Relaxed crystal structures

In2AlAsSe3 (Cm), relaxed in HSE06+D3:
{"group": "Cm", "cell": {"a": 13.387, "b": 4.007, "c": 6.93, "beta": 99.2}, "sites": [["In", "2a", 0, 0, 0], ["In", "2a", 0.2593, 0, 0.7243], ["Al", "2a", 0.4915, 0, 0.49], ["As", "2a", 0.0615, 0, 0.6655], ["Se", "2a", 0.3179, 0, 0.3987], ["Se", "2a", 0.5801, 0, 0.2101], ["Se", "2a", 0.8051, 0, 0.9683]]}

ZnAl2Se4 (I-4), relaxed in HSE06+D3:
{"group": "I-4", "cell": {"a": 5.48, "c": 10.727}, "sites": [["Zn", "2a", 0, 0, 0], ["Al", "2b", 0, 0, 0.5], ["Al", "2c", 0, 0.5, 0.25], ["Se", "8g", 0.2674, 0.2435, 0.134]]}

Al3AsSe3 (Cm), relaxed in HSE06+D3:
{"group": "Cm", "cell": {"a": 12.828, "b": 3.834, "c": 6.721, "beta": 99.28}, "sites": [["Al", "2a", 0, 0, 0], ["Al", "2a", 0.2633, 0, 0.7348], ["Al", "2a", 0.4922, 0, 0.5011], ["As", "2a", 0.0707, 0, 0.6887], ["Se", "2a", 0.3105, 0, 0.4192], ["Se", "2a", 0.5714, 0, 0.1937], ["Se", "2a", 0.8117, 0, 0.9566]]}

BeAl2Te4 (I-42m), relaxed in HSE06+D3:
{"group": "I-42m", "cell": {"a": 5.812, "c": 11.662}, "sites": [["Be", "2a", 0, 0, 0], ["Al", "4c", 0, 0.5, 0], ["Te", "8i", 0.2376, 0.2376, 0.1353]]}

CuAlSiSe4 (I222), relaxed in HSE06+D3:
{"group": "I222", "cell": {"a": 5.26, "b": 5.22, "c": 10.93}, "sites": [["Cu", "2a", 0, 0, 0], ["Al", "2b", 0.5, 0, 0], ["Si", "2d", 0, 0.5, 0], ["Se", "8k", 0.252, 0.2743, 0.1347]]}

CuAlSiSe4 (I-4), relaxed in HSE06+D3:
{"group": "I-4", "cell": {"a": 5.526, "c": 10.135}, "sites": [["Cu", "2a", 0, 0, 0], ["Al", "2b", 0, 0, 0.5], ["Si", "2c", 0, 0.5, 0.25], ["Se", "8g", 0.2525, 0.2514, 0.1362]]}

ThAl2As2Te2 (P-3m1), relaxed in HSE06+D3:
{"group": "P-3m1", "cell": {"a": 4.186, "c": 13.521}, "sites": [["Th", "1a", 0, 0, 0], ["As", "2d", "1/3", "2/3", 0.12], ["Al", "2d", "1/3", "2/3", 0.2926], ["Te", "2d", "2/3", "1/3", 0.3779]]}

Al3AsTe3 (Cm), relaxed in HSE06+D3:
{"group": "Cm", "cell": {"a": 13.5, "b": 4.048, "c": 7.096, "beta": 99.22}, "sites": [["Al", "2a", 0, 0, 0], ["Al", "2a", 0.2517, 0, 0.7489], ["Al", "2a", 0.4963, 0, 0.5285], ["As", "2a", 0.0666, 0, 0.7001], ["Te", "2a", 0.3081, 0, 0.4284], ["Te", "2a", 0.5774, 0, 0.2082], ["Te", "2a", 0.806, 0, 0.9801]]}

HgAl2Te4 (I-4), relaxed in HSE06+D3:
{"group": "I-4", "cell": {"a": 6.063, "c": 11.621}, "sites": [["Hg", "2a", 0, 0, 0], ["Al", "2b", 0, 0, 0.5], ["Al", "2c", 0, 0.5, 0.25], ["Te", "8g", 0.2795, 0.2492, 0.1402]]}

BeAl2Te4 (I-4), relaxed in HSE06+D3:
{"group": "I-4", "cell": {"a": 5.746, "c": 11.505}, "sites": [["Be", "2a", 0, 0, 0], ["Al", "2b", 0, 0, 0.5], ["Al", "2c", 0, 0.5, 0.25], ["Te", "8g", 0.2561, 0.2175, 0.1287]]}
